Relaxed crystal structures

TiNbSbO6 (P-1), relaxed in HSE06:
{"group": "P-1", "cell": {"a": 4.83, "b": 5.527, "c": 8.625, "alpha": 91.82, "beta": 106.21, "gamma": 90.78}, "sites": [["Ti", "2i", 0.0668, 0.3236, 0.1518], ["Nb", "2i", 0.4109, 0.18, 0.8489], ["Sb", "2i", 0.3033, 0.7439, 0.5013], ["O", "2i", 0.0998, 0.9172, 0.7774], ["O", "2i", 0.1727, 0.4248, 0.7761], ["O", "2i", 0.2244, 0.6521, 0.0598], ["O", "2i", 0.336, 0.1519, 0.0612], ["O", "2i", 0.3497, 0.4157, 0.3615], ["O", "2i", 0.4858, 0.0858, 0.6364]]}
